Relaxed point defects in Ba6Pd3Au (P21/m)

Each is one defect in a periodic cell, named by the atoms that it adds and removes. Nearby atoms may have rearranged, and its site needn't be the most stable one. Unless it was free, the lattice is the bulk crystal's, which may come from another functional.

One interstitial H atom (Au4Ba24HPd12), relaxed in r2SCAN with the lattice free:
41
Lattice="0 -9.1399 0 -13.9452 -0.0001 0.1185 -9.0924 22.8497 -12.1882" pbc="T T T"
Ba -10.856 12.568 -11.388
Ba -10.856 17.132 -11.388
Pd -14.231 12.573 -11.178
Pd -14.231 17.126 -11.178
Ba -17.449 12.597 -10.972
Ba -17.449 17.103 -10.972
Pd -9.011 10.28 -10.213
Pd -9.074 14.85 -10.149
Ba -7.091 7.986 -9.079
Ba -14.088 10.28 -9.074
Ba -7.091 12.573 -9.079
Ba -14.044 14.85 -9.067
Au -18.441 10.28 -8.454
Au -18.417 14.85 -8.458
Ba -10.156 10.28 -7.284
Ba -10.127 5.71 -7.066
Ba -16.78 3.391 -6.563
Ba -16.78 8.029 -6.563
Pd -8.279 3.409 -6.162
Pd -8.279 8.011 -6.162
Pd -14.724 5.71 -5.927
Pd -14.587 10.28 -5.942
Ba -6.115 5.71 -5.548
Ba -6.197 10.28 -5.516
Ba -12.845 3.532 -4.765
Ba -12.845 7.887 -4.765
H -10.968 5.71 -4.205
Au -4.521 -1.131 -3.664
Au -4.521 3.411 -3.664
Ba -9.1 -1.25 -3.105
Ba -9.1 3.53 -3.105
Ba -15.892 1.14 -3.021
Ba -15.97 5.71 -2.988
Pd -14.002 -1.156 -1.86
Pd -14.002 3.436 -1.86
Ba -5.607 -3.43 -1.162
Ba -5.628 1.14 -1.196
Pd -8.839 1.14 -1.025
Pd -8.818 -3.43 -0.9
Ba -12.178 -3.43 -0.698
Ba -12.182 1.14 -0.635
